Relaxed point defects in ScNb3C3 (I4132)

Each is one defect in a periodic cell, named by the atoms that it adds and removes. Nearby atoms may have rearranged, and its site needn't be the most stable one. Unless it was free, the lattice is the bulk crystal's, which may come from another functional.

One C vacancy (C23Nb24Sc8), relaxed in r2SCAN:
55
Lattice="0 0 -8.9983 0 8.9983 0 8.9983 0 0" pbc="T T T"
Nb 7.879 5.705 -7.976
Nb 7.794 1.041 -7.879
C 5.624 1.168 -7.917
C 3.354 3.315 -7.945
Nb 1.206 3.438 -7.861
Sc 3.369 5.618 -7.884
C 5.676 5.576 -7.87
Nb 1.122 7.779 -7.947
C 3.32 7.926 -7.873
Sc 5.625 7.878 -7.871
Nb 3.454 1.13 -7.79
Nb 5.549 3.37 -7.8
C 1.071 5.602 -7.838
C 7.925 7.876 -7.821
C 7.927 1.124 -5.676
C 1.082 3.376 -5.712
Nb 5.529 5.621 -5.721
Nb 3.46 7.871 -5.711
C 3.323 1.072 -5.626
Sc 5.622 1.122 -5.628
Sc 3.386 3.373 -5.631
C 5.678 3.426 -5.632
Nb 1.215 5.536 -5.634
C 3.373 5.671 -5.578
C 5.624 7.821 -5.571
Nb 7.787 7.96 -5.622
Nb 1.128 1.198 -5.53
Nb 7.862 3.286 -5.539
Nb 3.369 1.227 -3.455
Nb 5.638 3.288 -3.471
C 1.179 1.089 -3.352
Sc 7.879 1.135 -3.369
Sc 1.118 3.375 -3.403
C 7.821 3.429 -3.389
Nb 3.28 5.536 -3.371
C 1.125 5.666 -3.416
C 7.875 7.827 -3.422
Nb 5.719 7.971 -3.372
C 5.572 1.122 -3.326
C 3.417 3.374 -3.315
Nb 7.967 5.62 -3.287
Nb 1.035 7.884 -3.286
Nb 1.043 1.112 -1.189
Nb 7.751 3.385 -1.223
C 3.427 5.639 -1.179
C 5.57 7.882 -1.177
Nb 5.698 1.051 -1.12
C 7.893 1.197 -1.066
Nb 3.497 3.473 -1.136
C 7.831 5.565 -1.125
Sc 1.132 5.652 -1.126
Sc 7.862 7.881 -1.124
C 1.168 7.962 -1.127
Nb 5.609 5.721 -1.038
Nb 3.386 7.788 -1.037
